Relaxed surfaces of LaPd2Ge (Pnma)

Miller indices refer to the conventional cell with roughly a = 7.8 Å, b = 7.1 Å, c = 5.9 Å. A slab's termination, or an adsorbate's site, needn't be the most stable one. Unless it was free, the lattice is the bulk crystal's, which may come from another functional.

A (101) slab with Ge2 beyond the crystal's formula (14 Ge, 12 La and 24 Pd atoms), relaxed in r2SCAN:
50
Lattice="6.9659 0 0 0 9.7487 0 0 0 30.8277" pbc="T T F"
Ge 1.741 8.901 8.795
La 5.224 7.663 9
La 1.741 3.087 9.312
Ge 1.741 6.351 9.333
Pd 3.8 0.747 9.608
Pd 6.649 0.747 9.608
Ge 5.224 2.938 10.308
Pd 3.831 5.168 10.292
Pd 6.618 5.168 10.292
Ge 1.741 0.406 11.123
Pd 0.342 7.986 11.103
Pd 3.141 7.986 11.103
Pd 0.358 2.613 11.927
Pd 3.125 2.613 11.927
Ge 5.224 6.807 12.011
La 5.224 0.308 12.212
La 1.741 5.621 12.493
La 5.224 4.057 13.537
Ge 1.741 2.893 14.104
Pd 3.841 7.217 14.141
Pd 6.608 7.217 14.141
La 1.741 9.416 14.096
Pd 3.841 1.735 15.013
Pd 6.608 1.735 15.013
Ge 5.224 9.34 15.285
Ge 1.741 6.631 15.543
Pd 0.358 4.488 15.815
Pd 3.125 4.488 15.815
Ge 5.224 3.329 16.723
La 5.224 6.555 16.732
Pd 0.358 8.754 16.687
Pd 3.125 8.754 16.687
La 1.741 2.165 17.291
La 5.224 0.602 18.335
La 1.741 5.914 18.616
Ge 1.741 9.165 18.817
Pd 3.841 3.609 18.901
Pd 6.608 3.609 18.901
Ge 5.224 5.817 19.705
Pd 3.825 7.985 19.724
Pd 6.624 7.985 19.724
Pd 0.348 1.054 20.536
Pd 3.135 1.054 20.536
Ge 1.741 3.285 20.52
Pd 0.317 5.475 21.22
Pd 3.166 5.475 21.22
La 5.224 3.136 21.516
Ge 5.224 9.62 21.494
La 1.741 8.308 21.828
Ge 5.224 7.07 22.033

A (101) slab (12 Ge, 12 La and 24 Pd atoms), relaxed in r2SCAN:
48
Lattice="6.9659 0 0 0 9.7487 0 0 0 28.5573" pbc="T T F"
La 5.224 7.668 7.937
La 1.741 3.055 8.231
Ge 1.741 6.263 8.318
Pd 3.873 0.848 8.57
Pd 6.576 0.848 8.57
Ge 5.224 3 9.245
Pd 3.846 5.163 9.279
Pd 6.603 5.163 9.279
Ge 1.741 0.229 9.644
Pd 0.352 7.9 9.907
Pd 3.131 7.9 9.907
Pd 0.363 2.594 10.849
Pd 3.12 2.594 10.849
Ge 5.224 6.828 10.909
La 5.224 0.325 11.08
La 1.741 5.552 11.415
La 5.224 4.072 12.424
La 1.741 9.4 12.793
Ge 1.741 2.836 12.997
Pd 3.854 7.224 13.059
Pd 6.594 7.224 13.059
Pd 3.845 1.712 13.884
Pd 6.603 1.712 13.884
Ge 5.224 9.314 14.156
Ge 1.741 6.658 14.401
Pd 0.363 4.511 14.673
Pd 3.12 4.511 14.673
Pd 0.371 8.748 15.498
Pd 3.112 8.748 15.498
Ge 5.224 3.387 15.561
La 5.224 6.571 15.765
La 1.741 2.151 16.133
La 5.224 0.67 17.142
La 1.741 5.897 17.477
Ge 1.741 9.143 17.648
Pd 3.846 3.629 17.708
Pd 6.603 3.629 17.708
Pd 3.835 8.071 18.65
Pd 6.613 8.071 18.65
Ge 5.224 5.994 18.913
Pd 0.363 1.06 19.278
Pd 3.12 1.06 19.278
Ge 1.741 3.223 19.312
Pd 0.39 5.375 19.988
Pd 3.093 5.375 19.988
Ge 5.224 9.709 20.239
La 5.224 3.168 20.326
La 1.741 8.303 20.62

A (101) slab with La2Pd2 beyond the crystal's formula (24 Ge, 26 La and 50 Pd atoms), relaxed in r2SCAN:
100
Lattice="9.7487 0 0 0 13.9319 0 0 0 30.8277" pbc="T T F"
La 9.048 5.226 8.167
La 7.71 1.221 9.043
La 7.711 9.226 9.044
Pd 8.719 12.19 8.955
Ge 6.358 5.222 9.288
La 3.103 12.188 9.323
La 3.172 5.222 9.356
Ge 6.318 12.189 9.388
Pd 0.83 3.153 9.554
Pd 0.83 7.295 9.555
Pd 0.948 0.396 9.653
Pd 0.949 10.051 9.652
Pd 5.277 3.106 10.304
Pd 5.275 7.339 10.304
Pd 5.163 0.338 10.391
Ge 3.053 1.788 10.373
Ge 3.053 8.66 10.373
Pd 5.165 10.106 10.393
Pd 8.018 3.811 10.941
Pd 8.017 6.636 10.941
Ge 0.4 12.189 10.933
Ge 0.405 5.224 10.987
Pd 7.987 10.806 11.405
Pd 7.988 13.574 11.406
Pd 2.584 3.848 11.948
Pd 2.587 6.6 11.944
Ge 6.864 1.827 12.037
Ge 6.861 8.621 12.038
Pd 2.617 10.798 11.975
Pd 2.616 13.578 11.973
La 0.349 1.774 12.207
La 0.346 8.672 12.207
La 5.677 5.224 12.429
La 5.536 12.188 12.528
La 4.096 1.751 13.559
La 4.091 8.695 13.568
La 9.413 5.219 13.993
La 9.405 12.194 13.994
Ge 2.901 5.228 14.102
Ge 2.843 12.188 14.131
Pd 7.199 0.365 14.182
Pd 7.22 3.135 14.188
Pd 7.228 7.316 14.188
Pd 7.211 10.076 14.181
Pd 1.727 0.373 15.02
Pd 1.742 3.131 15.008
Pd 1.731 7.317 15.013
Pd 1.719 10.076 15.021
Ge 9.334 1.752 15.282
Ge 9.333 8.7 15.286
Ge 6.639 5.232 15.542
Ge 6.637 12.179 15.545
Pd 4.503 3.856 15.806
Pd 4.492 6.615 15.815
Pd 4.48 10.801 15.82
Pd 4.496 13.559 15.808
Pd 8.761 3.856 16.647
Pd 8.744 6.615 16.64
Pd 8.751 10.797 16.64
Pd 8.772 13.566 16.646
Ge 3.38 1.743 16.696
Ge 3.322 8.704 16.725
La 6.566 1.737 16.833
La 6.558 8.713 16.835
La 2.132 5.236 17.26
La 2.127 12.181 17.269
La 0.686 1.744 18.3
La 0.546 8.707 18.398
La 5.877 5.259 18.62
La 5.874 12.158 18.621
Ge 9.111 5.311 18.789
Ge 9.108 12.105 18.79
Pd 3.607 0.354 18.855
Pd 3.605 3.134 18.853
Pd 3.636 7.332 18.883
Pd 3.638 10.084 18.88
Pd 7.984 0.358 19.422
Pd 7.984 3.126 19.423
Ge 5.817 8.707 19.841
Ge 5.822 1.743 19.895
Pd 7.955 7.296 19.887
Pd 7.953 10.121 19.887
Pd 1.057 3.826 20.434
Pd 1.06 13.594 20.437
Ge 3.17 5.272 20.454
Pd 0.947 6.593 20.524
Pd 0.946 10.826 20.524
Ge 3.17 12.144 20.455
Pd 5.273 3.881 21.175
Pd 5.275 13.535 21.174
Pd 5.393 6.636 21.273
Pd 5.393 10.779 21.274
Ge 9.653 1.743 21.44
La 3.12 1.744 21.505
La 3.051 8.71 21.472
Ge 9.614 8.71 21.539
La 8.261 4.706 21.784
La 8.262 12.711 21.784
Pd 7.252 1.742 21.872
La 6.924 8.706 22.66

A (101) slab with La2 beyond the crystal's formula (24 Ge, 26 La and 48 Pd atoms), relaxed in r2SCAN:
98
Lattice="9.7487 0 0 0 13.9319 0 0 0 30.8277" pbc="T T F"
La 9.059 5.137 8.152
La 7.756 1.144 9.1
La 7.557 8.798 9.088
Ge 6.382 5.446 9.289
La 3.179 5.267 9.37
La 3.096 12.226 9.401
Pd 0.761 7.305 9.518
Ge 6.336 12.248 9.473
Pd 1.023 0.492 9.602
Pd 0.881 3.197 9.573
Pd 0.831 10.059 9.778
Pd 5.335 3.19 10.183
Ge 3.112 1.876 10.375
Pd 5.173 7.397 10.435
Ge 2.992 8.747 10.392
Pd 5.152 10.142 10.378
Pd 5.172 0.424 10.545
Ge 0.192 12.337 10.642
Pd 8.052 3.81 10.764
Ge 0.401 5.292 10.987
Pd 7.954 10.82 11.091
Pd 7.973 6.62 11.157
Pd 7.849 13.565 11.428
Pd 2.588 6.622 11.938
Ge 6.884 1.916 12.044
Pd 2.568 3.87 11.975
Pd 2.563 10.828 12.012
Pd 2.583 13.599 11.969
Ge 6.834 8.728 12.083
La 0.364 1.763 12.193
La 0.317 8.665 12.218
La 5.67 5.143 12.437
La 5.511 12.088 12.574
La 4.117 1.72 13.567
La 4.056 8.68 13.58
La 9.402 12.212 13.883
La 9.42 5.21 14.005
Ge 2.908 5.252 14.104
Pd 7.241 7.301 14.15
Ge 2.812 12.226 14.136
Pd 7.194 0.351 14.196
Pd 7.202 3.106 14.25
Pd 7.253 10.067 14.205
Pd 1.707 0.393 15.037
Pd 1.754 3.141 14.975
Pd 1.721 7.332 15.02
Pd 1.698 10.101 15.008
Ge 9.312 1.757 15.274
Ge 9.331 8.686 15.296
Ge 6.64 5.246 15.532
Ge 6.66 12.175 15.553
Pd 4.525 3.831 15.819
Pd 4.502 6.6 15.808
Pd 4.516 13.539 15.79
Pd 4.469 10.791 15.853
Pd 8.718 3.864 16.623
Pd 8.77 10.826 16.578
Pd 8.778 13.581 16.632
Ge 3.411 1.706 16.692
Pd 8.731 6.631 16.678
Ge 3.315 8.679 16.724
La 6.552 8.722 16.823
La 6.57 1.719 16.944
La 2.167 5.252 17.248
La 2.105 12.212 17.26
La 0.711 1.844 18.253
La 0.552 8.789 18.391
La 5.905 5.267 18.61
La 5.859 12.169 18.635
Ge 9.137 5.204 18.745
Pd 3.66 3.104 18.815
Ge 9.087 12.016 18.784
Pd 3.64 0.333 18.859
Pd 3.635 7.31 18.89
Pd 3.655 10.062 18.853
Pd 8.123 0.366 19.4
Pd 8.017 3.111 19.737
Pd 7.998 7.312 19.671
Ge 5.822 8.64 19.841
Pd 7.919 10.122 20.063
Ge 6.031 1.594 20.186
Pd 1.05 13.508 20.283
Ge 3.231 5.184 20.436
Pd 1.05 6.535 20.393
Pd 1.07 3.789 20.45
Ge 3.111 12.056 20.453
Pd 0.887 10.742 20.645
Pd 5.392 3.873 21.049
Pd 5.199 13.44 21.226
Pd 5.461 6.627 21.31
Pd 5.341 10.735 21.254
La 3.127 1.706 21.427
Ge 9.635 1.684 21.355
Ge 9.59 8.485 21.538
La 3.044 8.665 21.458
La 8.415 5.133 21.74
La 8.216 12.787 21.728
La 6.912 8.795 22.676

A (101) slab with Ge2La2 beyond the crystal's formula (26 Ge, 26 La and 48 Pd atoms), relaxed in r2SCAN:
100
Lattice="9.7487 0 0 0 13.9319 0 0 0 30.8277" pbc="T T F"
La 9.054 5.229 8.153
Ge 8.929 12.188 8.834
La 7.589 1.491 9.03
La 7.589 8.952 9.053
La 3.153 5.232 9.345
Ge 6.355 5.231 9.282
La 3.111 12.185 9.338
Ge 6.37 12.188 9.367
Pd 0.768 3.111 9.543
Pd 0.771 0.296 9.615
Pd 0.77 7.343 9.554
Pd 0.771 10.152 9.627
Ge 2.979 1.723 10.329
Pd 5.199 3.108 10.282
Pd 5.2 7.346 10.299
Ge 2.979 8.726 10.345
Pd 5.143 0.323 10.364
Pd 5.146 10.123 10.375
Pd 7.986 3.818 11.005
Ge 0.392 5.226 10.961
Pd 7.991 6.641 11.021
Pd 8.025 10.809 11.227
Ge 0.459 12.192 11.164
Pd 8.021 13.566 11.212
Pd 2.568 3.843 11.903
Pd 2.57 6.612 11.908
Ge 6.822 1.772 12.02
Pd 2.602 10.799 11.96
Pd 2.605 13.575 11.958
Ge 6.825 8.681 12.061
La 0.305 1.76 12.193
La 0.31 8.689 12.218
La 5.665 5.234 12.434
La 5.606 12.181 12.541
La 4.064 1.759 13.536
La 4.067 8.691 13.576
La 9.415 5.23 13.993
Pd 7.223 0.357 14.14
Pd 7.244 3.133 14.125
Ge 2.893 5.234 14.069
Ge 2.892 12.175 14.129
La 9.423 12.183 14.118
Pd 7.229 7.325 14.182
Pd 7.203 10.087 14.201
Pd 1.744 0.362 15.004
Pd 1.724 3.134 14.986
Pd 1.722 7.317 15.015
Pd 1.74 10.077 15.045
Ge 9.343 1.727 15.259
Ge 9.332 8.716 15.303
Ge 6.639 5.216 15.525
Ge 6.628 12.204 15.569
Pd 4.483 3.855 15.782
Pd 4.5 6.615 15.813
Pd 4.499 10.798 15.842
Pd 4.479 13.57 15.823
Pd 8.768 3.844 16.627
Pd 8.743 6.606 16.646
La 6.549 1.748 16.71
Ge 3.331 1.757 16.699
Pd 8.728 10.799 16.703
Pd 8.749 13.574 16.688
Ge 3.329 8.698 16.758
La 6.557 8.702 16.835
La 2.156 5.241 17.252
La 2.158 12.173 17.291
La 0.617 1.751 18.287
La 0.558 8.698 18.394
La 5.913 5.243 18.609
La 5.917 12.172 18.634
Ge 9.147 5.251 18.767
Ge 9.15 12.16 18.808
Pd 3.618 0.357 18.87
Pd 3.621 3.133 18.868
Pd 3.652 7.32 18.92
Pd 3.655 10.089 18.925
Pd 7.95 0.366 19.616
Pd 7.947 3.123 19.601
Ge 5.763 1.74 19.663
Pd 7.981 7.29 19.807
Pd 7.985 10.114 19.823
Ge 5.831 8.706 19.867
Pd 1.077 3.809 20.453
Ge 3.244 5.206 20.483
Pd 1.023 6.586 20.529
Pd 1.023 10.824 20.545
Ge 3.244 12.209 20.499
Pd 1.079 13.609 20.464
Pd 5.452 3.78 21.2
Pd 5.452 13.636 21.212
Pd 5.453 6.589 21.274
Pd 5.455 10.821 21.284
La 3.112 1.747 21.49
Ge 9.602 1.744 21.46
La 3.07 8.7 21.483
Ge 9.617 8.701 21.545
La 8.382 4.979 21.774
La 8.382 12.441 21.798
Ge 7.043 1.744 21.994
La 6.917 8.703 22.674

A (101) slab with GeLa beyond the crystal's formula (24 Ge, 24 La and 46 Pd atoms), relaxed in r2SCAN:
94
Lattice="9.7487 0 0 0 13.9319 0 0 0 28.5573" pbc="T T F"
La 7.497 9.156 7.936
La 7.716 1.699 7.988
La 3.002 5.226 8.287
Ge 6.176 5.176 8.336
La 3.059 12.129 8.284
Ge 6.305 12.136 8.321
Pd 0.857 9.913 8.527
Pd 0.805 0.371 8.657
Pd 0.815 3.125 8.666
Pd 5.151 0.328 9.219
Ge 2.992 8.698 9.233
Ge 2.978 1.732 9.269
Pd 5.173 3.081 9.325
Pd 5.107 7.29 9.277
Pd 5.126 10.059 9.434
Ge 0.164 12.067 9.527
Ge 0.223 5.389 9.597
Pd 7.822 6.641 9.702
Pd 7.933 3.872 9.888
Pd 7.915 13.582 9.99
Pd 7.853 10.811 10.172
Pd 2.567 6.569 10.831
Ge 6.844 1.791 10.936
Pd 2.641 3.818 10.881
La 0.32 8.564 10.928
Ge 6.812 8.584 10.922
Pd 2.53 10.805 10.864
Pd 2.593 13.573 10.872
La 0.326 1.733 11.139
La 5.507 12.286 11.41
La 5.581 5.246 11.453
La 4.082 1.765 12.446
La 4.054 8.707 12.416
La 9.409 12.141 12.748
La 9.401 5.214 12.77
Ge 2.847 5.205 13.015
Pd 7.223 10.065 13.013
Ge 2.816 12.181 13.001
Pd 7.248 0.389 13.073
Pd 7.225 3.134 13.1
Pd 7.183 7.323 13.121
Pd 1.691 0.349 13.884
Pd 1.719 3.105 13.914
Pd 1.702 7.301 13.87
Pd 1.709 10.055 13.859
Ge 9.311 8.715 14.069
Ge 9.306 1.761 14.203
Ge 6.666 12.171 14.355
Ge 6.66 5.217 14.489
Pd 4.504 10.827 14.644
Pd 4.514 3.877 14.699
Pd 4.52 6.631 14.687
Pd 4.532 13.583 14.673
Pd 8.788 6.609 15.436
Pd 8.749 3.867 15.545
Ge 3.375 8.727 15.542
Pd 8.746 10.797 15.458
Pd 8.724 13.543 15.484
Ge 3.407 1.751 15.556
La 6.563 1.791 15.809
La 6.57 8.717 15.788
La 2.168 5.225 16.142
La 2.141 12.167 16.111
La 0.716 1.646 17.147
La 0.642 8.686 17.105
La 5.897 12.199 17.418
Ge 9.159 5.348 17.635
La 5.903 5.367 17.63
Ge 9.127 12.141 17.621
Pd 3.63 0.359 17.685
Pd 3.693 3.126 17.693
Pd 3.656 7.363 17.727
Pd 3.582 10.114 17.676
Pd 8.118 3.121 18.385
Pd 8.057 0.349 18.567
Pd 8.038 10.059 18.669
Pd 8.15 7.291 18.855
Ge 6.058 1.865 19.03
Ge 6 8.543 18.96
Pd 1.097 3.873 19.124
Pd 1.05 10.851 19.232
Ge 3.231 5.234 19.324
Pd 1.116 6.642 19.28
Ge 3.245 12.2 19.288
Pd 1.072 13.604 19.338
Pd 5.408 10.807 19.891
Pd 5.418 13.56 19.9
Pd 5.366 4.019 20.031
Ge 9.667 1.796 20.237
Ge 0.046 8.756 20.221
La 3.164 1.803 20.274
La 3.221 8.706 20.27
La 8.474 4.776 20.621
La 8.256 12.233 20.569

A (101) slab with Ge2La2 beyond the crystal's formula (24 Ge, 24 La and 44 Pd atoms), relaxed in r2SCAN:
92
Lattice="9.7487 0 0 0 13.9319 0 0 0 28.5573" pbc="T T F"
La 7.048 8.926 7.926
La 7.726 1.718 8.011
La 2.993 5.243 8.307
La 3.003 12.064 8.324
Ge 6.219 12.088 8.321
Ge 6.164 5.176 8.351
Pd 0.796 0.307 8.691
Pd 0.8 3.085 8.676
Pd 5.159 0.31 9.23
Ge 2.949 8.674 9.191
Ge 2.965 1.702 9.272
Pd 5.16 3.07 9.336
Pd 5.067 7.283 9.37
Pd 5.039 10.05 9.536
Ge 0.178 11.937 9.531
Ge 0.205 5.367 9.586
Pd 7.823 6.621 9.731
Pd 7.917 3.849 9.945
Pd 7.942 13.53 9.945
Pd 7.809 10.751 10.037
La 0.329 8.664 10.786
Ge 6.836 1.728 10.936
Pd 2.623 3.81 10.875
Pd 2.512 6.567 10.855
Pd 2.456 10.813 10.869
Pd 2.615 13.581 10.894
Ge 6.818 8.579 10.956
La 0.312 1.726 11.148
La 5.523 12.307 11.432
La 5.571 5.226 11.486
La 4.075 1.776 12.448
La 4.024 8.699 12.418
La 9.408 12.132 12.735
La 9.398 5.236 12.766
Ge 2.835 5.199 13.014
Pd 7.219 10.07 13.013
Ge 2.824 12.178 13.009
Pd 7.245 0.397 13.096
Pd 7.2 3.141 13.1
Pd 7.173 7.323 13.134
Pd 1.687 0.344 13.879
Pd 1.709 3.103 13.922
Pd 1.702 7.31 13.86
Pd 1.703 10.063 13.866
Ge 9.315 8.71 14.017
Ge 9.299 1.764 14.195
Ge 6.673 12.167 14.362
Ge 6.656 5.222 14.54
Pd 4.513 10.829 14.635
Pd 4.52 3.869 14.692
Pd 4.521 6.622 14.697
Pd 4.536 13.587 14.679
Pd 8.798 6.608 15.423
Ge 3.399 1.753 15.548
Pd 8.752 3.862 15.545
Ge 3.387 8.733 15.543
Pd 8.771 10.79 15.457
Pd 8.727 13.535 15.461
La 6.563 1.799 15.822
La 6.574 8.696 15.791
La 2.199 5.232 16.139
La 2.148 12.156 16.11
La 0.7 1.625 17.125
La 0.652 8.706 17.071
La 5.911 12.206 17.409
Ge 9.154 5.353 17.601
Ge 9.135 12.204 17.621
Pd 3.608 0.35 17.663
Pd 3.767 3.119 17.688
Pd 3.711 7.365 17.702
Pd 3.6 10.122 17.682
La 5.893 5.267 17.771
Pd 8.163 3.181 18.521
Pd 8.029 0.401 18.612
Pd 8.054 10.083 18.612
Pd 8.148 7.311 18.826
Ge 6.045 1.994 19.026
Pd 1.184 3.881 19.021
Ge 6.018 8.565 18.972
Pd 1.156 6.649 19.188
Pd 1.063 10.862 19.221
Ge 3.257 12.229 19.285
Pd 1.064 13.622 19.327
Ge 3.274 5.258 19.366
Pd 5.422 10.847 19.881
Pd 5.427 13.625 19.866
Ge 0.004 1.844 20.236
La 3.22 1.868 20.234
Ge 0.059 8.756 20.206
La 3.229 8.689 20.251
La 8.246 12.214 20.546
La 8.924 5.006 20.632

A (101) slab with La2Pd6 beyond the crystal's formula (22 Ge, 24 La and 50 Pd atoms), relaxed in r2SCAN:
96
Lattice="9.7487 0 0 0 13.9319 0 0 0 28.5573" pbc="T T F"
La 7.674 1.669 7.978
La 7.662 8.793 7.957
La 3.007 5.212 8.226
La 3.242 12.199 8.243
Ge 6.244 5.217 8.318
Pd 6.207 12.192 8.332
Pd 0.859 10.039 8.533
Pd 0.856 0.403 8.569
Pd 0.818 3.114 8.585
Pd 0.819 7.326 8.556
Ge 2.959 8.658 9.229
Ge 2.96 1.781 9.256
Pd 5.14 3.183 9.267
Pd 5.138 7.259 9.254
Pd 5.105 9.966 9.348
Pd 5.113 0.483 9.353
Ge 0.33 12.178 9.617
Ge 0.236 5.226 9.728
Pd 7.887 6.611 9.833
Pd 7.891 3.83 9.867
Pd 8.002 10.783 10.02
Pd 8.013 13.597 10.026
Pd 2.574 10.815 10.817
Pd 2.582 13.566 10.837
Ge 6.818 1.78 10.936
Pd 2.586 3.845 10.871
Pd 2.576 6.595 10.857
Ge 6.817 8.656 10.907
La 0.313 1.735 11.11
La 0.311 8.713 11.067
La 5.601 12.199 11.31
La 5.551 5.223 11.431
La 4.062 8.72 12.409
La 4.068 1.731 12.45
La 9.398 5.22 12.824
La 9.417 12.191 12.776
Ge 2.838 5.221 13.015
Pd 7.242 10.076 13.018
Ge 2.865 12.187 12.967
Pd 7.244 0.376 13.052
Pd 7.216 3.117 13.097
Pd 7.216 7.331 13.07
Pd 1.709 0.354 13.869
Pd 1.71 3.113 13.901
Pd 1.718 7.33 13.891
Pd 1.718 10.09 13.87
Ge 9.319 8.703 14.133
Ge 9.317 1.745 14.206
Ge 6.652 5.229 14.424
Ge 6.654 12.186 14.351
Pd 4.505 3.841 14.687
Pd 4.505 6.602 14.666
Pd 4.513 10.819 14.656
Pd 4.514 13.578 14.688
Pd 8.729 3.855 15.539
Pd 8.756 6.6 15.487
Ge 3.384 8.711 15.542
Pd 8.755 10.815 15.46
Pd 8.727 13.556 15.506
Ge 3.357 1.745 15.59
La 6.574 8.712 15.734
La 6.554 1.741 15.781
La 2.16 5.212 16.148
La 2.155 12.201 16.107
La 0.671 8.709 17.126
La 0.622 1.733 17.247
La 5.909 12.197 17.448
La 5.912 5.218 17.49
Ge 9.155 5.276 17.65
Ge 9.153 12.152 17.621
Pd 3.641 0.366 17.721
Pd 3.648 3.117 17.74
Pd 3.647 7.337 17.7
Pd 3.637 10.087 17.686
Pd 7.958 0.335 18.531
Pd 7.969 3.149 18.538
Pd 8.084 7.32 18.724
Pd 8.081 10.102 18.691
Ge 5.986 8.706 18.829
Ge 5.893 1.753 18.941
Pd 1.118 3.966 19.209
Pd 1.109 13.449 19.204
Ge 3.263 5.274 19.328
Pd 1.085 6.673 19.304
Pd 1.083 10.748 19.29
Ge 3.262 12.151 19.301
Pd 5.363 3.893 20.024
Pd 5.404 6.606 20.001
Pd 5.404 10.818 19.972
Pd 5.367 13.529 19.988
Pd 0.016 1.74 20.226
Ge 9.728 8.715 20.239
La 2.981 1.733 20.315
La 3.215 8.719 20.332
La 8.309 5.139 20.6
La 8.298 12.263 20.579

A (101) slab with Ge3La beyond the crystal's formula (26 Ge, 24 La and 46 Pd atoms), relaxed in r2SCAN:
96
Lattice="9.7487 0 0 0 13.9319 0 0 0 28.5573" pbc="T T F"
La 7.773 1.536 7.971
Ge 1.182 7.509 7.997
La 7.588 8.407 7.985
La 3.138 5.139 8.138
Ge 6.355 5.379 8.307
La 3.111 12.252 8.251
Ge 6.329 12.323 8.318
Pd 0.928 0.523 8.559
Pd 0.799 9.943 8.631
Pd 0.894 3.278 8.696
Pd 5.299 3.172 9.145
Pd 5.229 10.16 9.17
Ge 3.073 1.853 9.266
Ge 3.094 8.825 9.318
Pd 5.194 0.428 9.376
Ge 0.212 5.586 9.491
Pd 5.141 7.382 9.467
Ge 0.228 12.258 9.483
Pd 7.939 10.816 9.746
Pd 8.038 3.885 9.775
Pd 7.904 13.593 10.125
Pd 7.795 6.628 10.232
Pd 2.432 6.605 10.576
Pd 2.624 13.588 10.816
Ge 6.903 1.889 10.916
Pd 2.664 3.84 10.937
Pd 2.543 10.835 10.865
Ge 6.823 8.868 10.966
La 0.392 1.734 11.103
La 0.302 8.678 11.101
La 5.517 5.064 11.4
La 5.568 12.079 11.411
La 4.14 1.662 12.444
La 4.046 8.673 12.488
La 9.384 5.233 12.71
La 9.403 12.217 12.731
Ge 2.767 5.433 12.889
Pd 7.229 0.34 13.014
Pd 7.24 7.332 13.048
Ge 2.843 12.231 12.991
Pd 7.234 3.082 13.125
Pd 7.167 10.07 13.16
Pd 1.758 3.206 13.769
Pd 1.627 10.159 13.792
Pd 1.735 0.426 13.891
Pd 1.699 7.409 14.045
Ge 9.325 1.716 14.149
Ge 9.285 8.696 14.179
Ge 6.687 5.236 14.379
Ge 6.646 12.216 14.408
Pd 4.524 6.523 14.512
Pd 4.487 13.505 14.666
Pd 4.595 3.773 14.765
Pd 4.465 10.726 14.789
Pd 8.805 3.862 15.398
Pd 8.737 10.85 15.432
Pd 8.732 6.6 15.509
Pd 8.742 13.592 15.543
Ge 3.38 1.701 15.566
Ge 3.456 8.498 15.668
La 6.569 1.714 15.826
La 6.587 8.699 15.847
La 2.177 5.259 16.069
La 2.083 12.27 16.113
La 0.655 1.853 17.146
La 0.706 8.867 17.157
La 5.921 5.254 17.456
La 5.83 12.198 17.454
Ge 9.149 5.064 17.592
Pd 3.558 10.092 17.62
Ge 9.069 12.043 17.641
Pd 3.599 0.344 17.741
Pd 3.679 3.097 17.693
Pd 3.791 7.327 17.981
Pd 8.176 7.304 18.325
Pd 8.067 0.338 18.432
Pd 8.032 3.116 18.811
Pd 7.934 10.047 18.782
Ge 5.995 1.674 19.074
Pd 1.082 6.55 19.091
Ge 6.011 8.346 19.067
Ge 3.128 5.106 19.239
Pd 1.029 13.504 19.181
Ge 3.15 12.079 19.291
Pd 0.994 3.772 19.387
Pd 0.924 10.76 19.412
Pd 5.424 3.989 19.926
Pd 5.329 10.654 19.861
Pd 5.294 13.409 19.999
Ge 9.642 1.608 20.239
La 3.111 1.68 20.306
Ge 9.616 8.553 20.25
La 3.085 8.793 20.419
La 8.384 5.525 20.573
Ge 5.041 6.423 20.561
La 8.199 12.395 20.586

A (101) slab with GeLa3 beyond the crystal's formula (24 Ge, 26 La and 46 Pd atoms), relaxed in r2SCAN:
96
Lattice="9.7487 0 0 0 13.9319 0 0 0 30.8277" pbc="T T F"
La 9.032 5.325 8.18
La 7.326 1.66 9.093
La 7.702 9.279 9.102
Ge 6.344 5.063 9.288
La 3.16 5.221 9.362
La 3.053 12.171 9.454
Ge 6.29 12.203 9.464
Pd 0.873 3.191 9.604
Pd 0.825 7.345 9.589
Pd 0.858 10.106 9.787
Pd 5.265 7.304 10.234
Pd 5.069 0.346 10.442
Ge 2.976 1.787 10.356
Ge 3.04 8.675 10.394
Pd 5.16 3.098 10.463
Pd 5.171 10.074 10.494
Ge 0.217 12.378 10.686
Pd 7.99 6.668 10.821
Ge 0.389 5.24 10.995
Pd 8.012 3.837 11.076
Pd 7.832 13.608 11.138
Pd 7.983 10.862 11.35
Pd 2.593 6.608 11.947
Pd 2.553 3.858 11.973
Ge 6.859 8.631 12.044
Pd 2.612 10.769 12.037
Pd 2.505 13.541 11.956
La 0.326 1.657 12.072
Ge 6.836 1.803 12.112
La 0.325 8.639 12.241
La 5.664 5.288 12.445
La 5.535 12.2 12.604
La 4.044 1.738 13.553
La 4.089 8.712 13.587
La 9.406 12.201 13.915
La 9.416 5.179 13.998
Ge 2.896 5.229 14.104
Ge 2.827 12.188 14.147
Pd 7.18 0.358 14.23
Pd 7.215 3.128 14.208
Pd 7.229 7.327 14.196
Pd 7.236 10.085 14.176
Pd 1.697 0.361 15.022
Pd 1.731 3.114 14.966
Pd 1.728 7.31 15.02
Pd 1.718 10.073 15.042
Ge 9.314 1.772 15.22
Ge 9.336 8.698 15.298
Ge 6.635 5.234 15.53
Ge 6.658 12.16 15.608
Pd 4.505 3.859 15.786
Pd 4.495 6.622 15.808
Pd 4.525 13.571 15.806
Pd 4.492 10.818 15.862
Pd 8.743 6.605 16.632
Pd 8.756 10.804 16.62
Pd 8.792 13.574 16.598
Ge 3.396 1.744 16.681
Pd 8.736 3.847 16.651
Ge 3.327 8.703 16.723
La 6.555 8.753 16.83
La 6.565 1.731 16.912
La 2.134 5.22 17.241
La 2.178 12.194 17.275
La 0.688 1.732 18.224
La 0.559 8.644 18.383
La 5.898 5.293 18.587
Ge 9.135 12.128 18.716
Pd 3.611 3.163 18.791
Ge 9.112 5.3 18.783
La 5.897 12.275 18.756
Pd 3.718 0.391 18.872
Pd 3.63 7.323 18.881
Pd 3.67 10.074 18.855
Pd 7.989 3.07 19.478
Pd 8.139 0.324 19.69
Ge 5.834 8.692 19.833
Pd 7.96 10.095 19.752
Pd 7.982 7.264 20.007
Ge 6.006 1.554 20.142
Pd 1.052 3.858 20.334
Ge 3.182 5.257 20.434
Pd 1.062 10.834 20.365
Pd 1.154 13.586 20.386
Ge 3.247 12.145 20.472
Pd 0.958 6.628 20.594
Pd 5.365 3.826 21.041
Pd 5.397 6.587 21.239
Pd 5.349 10.741 21.224
Ge 9.681 1.729 21.364
La 3.169 1.761 21.374
La 3.062 8.711 21.466
Ge 9.628 8.869 21.54
La 8.269 4.653 21.726
La 8.645 12.272 21.735
La 6.939 8.607 22.648
